Relaxed structures: Pmc21 ScAlN2(110) [wurtzite (10-10)] on P3121 AlAsO4(01-12)

2 cells of ScAlN2(110) on 1 of AlAsO4(01-12), with [001] along [2-1-10]; the film is strained by +4.1% and +0.5% in the plane and −3.0% along its normal. The learned potential PET-MAD placed the film on the substrate, for up to three pairs of terminations. DFT then relaxed up to 6 Å on each side of the interface, with the rest of the substrate held and the rest of the film rigid, and the same atoms of each slab alone.

The interface (46 Al, 18 As, 56 N, 72 O and 28 Sc atoms), relaxed in r2SCAN+rVV10:
220
Lattice="4.9585 0 0 0 14.1191 0 0 0 51.84" pbc="T T F"
O 3.459 9.316 6.6
O 2.095 3.025 7.066
O 4.76 0.698 7.506
O 4.281 5.431 7.495
O 1.508 7.55 7.518
As 3.171 4.163 7.901
As 2.613 8.801 7.874
Al 0.727 2.214 7.984
O 2.534 13.107 8.05
Al 0.78 6.212 8.358
O 0.008 12.183 8.363
As 4.095 13.603 8.458
O 4.285 3.105 8.603
O 1.782 10.094 8.691
O 1.953 4.907 8.765
Al 1.63 11.778 8.784
O 3.569 8.296 9.223
O 1.459 1.613 9.453
O 0.967 6.855 10.008
O 3.972 13.967 10.113
Al 3.614 8.933 10.836
O 1.796 12.07 10.753
O 4.242 5.036 10.922
As 1.125 1.987 11.051
O 4.547 10.475 11.16
Al 2.819 13.523 11.35
O 1.927 3.401 11.429
As 0.222 6.349 11.398
O 4.486 2.2 11.49
O 2.071 9.417 11.55
Al 3.6 3.691 11.787
As 1.114 10.758 11.778
O 1.722 0.654 11.869
O 4.238 7.649 11.854
O 1.236 5.972 12.691
O 3.72 13.052 12.765
O 1.241 11.162 13.41
O 3.716 4.123 13.483
O 1.759 2.447 14.321
O 4.201 9.442 14.305
Al 1.12 6.404 14.388
As 3.593 13.457 14.397
O 4.437 0.767 14.692
O 2.001 7.886 14.714
As 2.731 3.742 14.791
Al 0.239 10.801 14.791
O 4.437 6.716 14.891
O 2.001 13.716 14.869
Al 1.12 1.079 15.196
As 3.593 8.146 15.186
O 1.759 5.036 15.262
O 4.201 12.161 15.278
O 3.716 3.36 16.1
O 1.241 10.44 16.173
O 3.72 8.55 16.818
O 1.236 1.511 16.892
O 1.722 6.83 17.714
O 4.238 13.954 17.729
Al 3.6 3.792 17.796
As 1.114 10.845 17.805
O 4.48 5.274 18.122
O 1.958 12.274 18.1
As 0.252 1.13 18.2
Al 2.718 8.189 18.2
O 1.958 4.104 18.299
O 4.48 11.104 18.277
As 1.114 5.533 18.595
Al 3.6 12.586 18.604
O 4.238 2.424 18.671
O 1.722 9.549 18.686
O 1.236 0.748 19.508
O 3.72 7.828 19.582
O 1.241 5.938 20.227
O 3.716 13.018 20.3
O 1.641 11.412 20.96
Al 1.156 1.257 21.177
As 3.624 8.254 21.204
O 4.448 9.696 21.383
O 2.059 2.734 21.508
O 4.339 4.278 21.469
As 2.627 12.652 21.517
O 4.46 1.529 21.619
Al 0.417 5.666 21.744
O 2.06 8.567 21.747
Al 1.101 10.047 21.921
O 1.765 13.993 22.046
As 3.629 2.902 22.085
O 4.31 7.02 22.103
O 3.402 12.124 22.894
O 1.708 5.474 22.99
O 0.961 10.692 23.55
O 3.633 2.989 23.749
Al 3.117 12.618 24.548
O 1.218 1.488 24.647
O 4.361 8.713 24.613
As 1.608 5.676 24.657
O 4.113 14.019 24.773
O 4.949 5.945 24.944
As 0.122 10.2 24.925
Al 2.573 2.537 25.049
O 2.5 6.906 25.421
O 3.82 11.249 25.404
O 1.598 12.952 25.422
O 2.017 4.237 25.489
As 0.556 0.251 25.616
Al 4.258 7.356 25.738
O 1.215 10.036 26.155
O 3.182 1.903 26.499
N 0.45 0.604 27.329
N 4.938 7.676 27.426
Sc 1.966 11.535 27.494
Sc 1.973 4.43 27.69
Al 2.239 1.042 27.777
Al 1.794 7.916 27.82
N 4.89 4.523 27.966
N 0.136 11.622 28.23
Sc 4.517 2.606 28.363
N 2.496 6.337 28.433
Sc 4.546 9.676 28.423
N 2.74 13.485 28.364
N 2.379 9.561 28.495
Al 4.393 6.213 28.572
Al 4.559 13.309 28.591
N 2.314 2.65 28.72
N 4.955 2.505 30.426
N 4.815 6.365 30.435
N 0.054 9.527 30.413
Al 1.949 9.681 30.39
Sc 2.092 13.328 30.374
Al 1.88 2.634 30.506
Sc 2.008 6.257 30.464
N 4.898 13.49 30.452
Sc 4.501 4.344 31.238
N 2.512 8.103 31.238
Sc 4.582 11.425 31.19
N 2.511 1.03 31.255
Al 4.404 0.985 31.329
N 2.32 4.331 31.32
Al 4.401 8.021 31.319
N 2.364 11.374 31.262
Sc 2.022 0.958 33.208
N 4.811 1.01 33.193
Al 1.925 4.369 33.193
Sc 2.022 8.018 33.208
N 4.811 8.069 33.193
Al 1.925 11.429 33.193
N 0.035 4.28 33.258
N 0.035 11.339 33.258
N 2.515 2.788 34.036
N 2.515 9.848 34.036
Al 4.405 2.697 34.1
N 2.331 6.058 34.099
Sc 4.498 6.11 34.085
Al 4.405 9.757 34.1
N 2.331 13.117 34.099
Sc 4.498 13.169 34.085
Sc 2.022 2.65 36.017
N 4.811 2.702 36.002
Al 1.925 6.062 36.002
Sc 2.022 9.71 36.017
N 4.811 9.762 36.002
Al 1.925 13.121 36.002
N 0.035 5.972 36.067
N 0.035 13.032 36.067
N 2.515 4.481 36.845
N 2.515 11.54 36.845
N 2.331 0.69 36.908
Sc 4.498 0.743 36.894
Al 4.405 4.39 36.909
N 2.331 7.75 36.908
Sc 4.498 7.802 36.894
Al 4.405 11.449 36.909
Al 1.925 0.695 38.811
Sc 2.022 4.343 38.827
N 4.811 4.394 38.812
Al 1.925 7.754 38.811
Sc 2.022 11.402 38.827
N 4.811 11.454 38.812
N 0.035 0.605 38.877
N 0.035 7.665 38.877
N 2.331 2.383 39.718
Sc 4.498 2.435 39.704
Al 4.405 6.082 39.719
N 2.515 6.173 39.655
N 2.331 9.442 39.718
Sc 4.498 9.495 39.704
Al 4.405 13.142 39.719
N 2.515 13.232 39.655
Al 1.94 2.424 41.608
N 4.814 6.137 41.618
Al 1.94 9.484 41.608
N 4.814 13.196 41.618
N 0.042 2.334 41.691
Sc 2.037 6.087 41.656
N 0.042 9.394 41.691
Sc 2.037 13.147 41.656
Sc 4.51 4.194 42.445
Sc 4.51 11.254 42.445
Al 4.4 0.746 42.49
N 2.523 0.873 42.473
N 2.353 4.106 42.462
Al 4.4 7.805 42.49
N 2.523 7.932 42.473
N 2.353 11.165 42.462
N 4.816 0.773 44.408
Al 1.986 4.158 44.419
N 4.816 7.833 44.408
Al 1.986 11.217 44.419
Sc 2.04 0.777 44.491
N 0.078 4.103 44.467
Sc 2.04 7.837 44.491
N 0.078 11.163 44.467
Al 4.306 2.49 44.928
Al 4.306 9.549 44.928
N 2.469 5.86 45.096
N 2.469 12.919 45.096
N 2.56 2.603 45.265
Sc 4.445 5.918 45.283
N 2.56 9.663 45.265
Sc 4.445 12.978 45.283

The strained slab of Pmc21 ScAlN2(110) [wurtzite (10-10)] alone (28 Al, 56 N and 28 Sc atoms), relaxed in r2SCAN+rVV10:
112
Lattice="4.9585 0 0 0 14.1191 0 0 0 30.72" pbc="T T F"
Sc 1.954 4.501 6.543
Sc 1.954 11.561 6.543
N 0.077 0.759 6.561
N 0.077 7.819 6.561
N 4.947 4.564 6.748
N 4.947 11.624 6.748
Al 1.824 0.875 6.888
Al 1.824 7.934 6.888
Sc 4.513 2.588 7.33
N 2.553 6.317 7.346
Sc 4.513 9.647 7.33
N 2.553 13.377 7.346
N 2.341 2.59 7.409
Al 4.456 6.268 7.405
N 2.341 9.65 7.409
Al 4.456 13.328 7.405
N 0.037 2.49 9.348
Al 1.914 2.619 9.326
N 0.037 9.549 9.348
Al 1.914 9.678 9.326
Sc 2.031 6.223 9.364
N 4.832 6.319 9.359
Sc 2.031 13.283 9.364
N 4.832 13.379 9.359
N 2.512 1.029 10.128
N 2.512 8.089 10.128
Al 4.411 0.938 10.208
N 2.337 4.287 10.197
Sc 4.52 4.334 10.151
Al 4.411 7.998 10.208
N 2.337 11.346 10.197
Sc 4.52 11.394 10.151
Sc 2.02 0.933 12.111
N 4.809 0.985 12.097
Al 1.923 4.345 12.096
Sc 2.02 7.993 12.111
N 4.809 8.045 12.097
Al 1.923 11.405 12.096
N 0.032 4.255 12.162
N 0.032 11.315 12.162
N 2.513 2.764 12.94
N 2.513 9.823 12.94
Al 4.403 2.673 13.004
N 2.329 6.033 13.003
Sc 4.496 6.085 12.989
Al 4.403 9.732 13.004
N 2.329 13.093 13.003
Sc 4.496 13.145 12.989
Sc 2.02 2.626 14.921
N 4.809 2.678 14.906
Al 1.923 6.037 14.906
Sc 2.02 9.685 14.921
N 4.809 9.737 14.906
Al 1.923 13.097 14.906
N 0.032 5.948 14.971
N 0.032 13.007 14.971
N 2.513 4.456 15.749
N 2.513 11.516 15.749
N 2.329 0.666 15.812
Sc 4.496 0.718 15.798
Al 4.403 4.365 15.813
N 2.329 7.726 15.812
Sc 4.496 7.778 15.798
Al 4.403 11.425 15.813
Al 1.923 0.67 17.715
Sc 2.02 4.318 17.73
N 4.809 4.37 17.715
Al 1.923 7.73 17.715
Sc 2.02 11.378 17.73
N 4.809 11.43 17.715
N 0.032 0.581 17.78
N 0.032 7.64 17.78
N 2.329 2.358 18.621
Sc 4.496 2.41 18.607
N 2.513 6.148 18.558
Al 4.403 6.058 18.622
N 2.329 9.418 18.621
Sc 4.496 9.47 18.607
Al 4.403 13.117 18.622
N 2.513 13.208 18.558
Al 1.938 2.4 20.511
N 4.812 6.112 20.522
Al 1.938 9.459 20.511
N 4.812 13.172 20.522
N 0.04 2.31 20.595
Sc 2.034 6.062 20.56
N 0.04 9.369 20.595
Sc 2.034 13.122 20.56
Sc 4.508 4.17 21.348
Sc 4.508 11.23 21.348
Al 4.398 0.721 21.394
N 2.521 0.848 21.377
N 2.351 4.081 21.366
Al 4.398 7.781 21.394
N 2.521 7.908 21.377
N 2.351 11.141 21.366
N 4.814 0.749 23.311
Al 1.984 4.133 23.323
N 4.814 7.808 23.311
Al 1.984 11.193 23.323
Sc 2.038 0.753 23.395
N 0.076 4.079 23.371
Sc 2.038 7.813 23.395
N 0.076 11.138 23.371
Al 4.304 2.465 23.832
Al 4.304 9.525 23.832
N 2.467 5.835 23.999
N 2.467 12.895 23.999
N 2.558 2.579 24.169
Sc 4.443 5.894 24.187
N 2.558 9.639 24.169
Sc 4.443 12.954 24.187
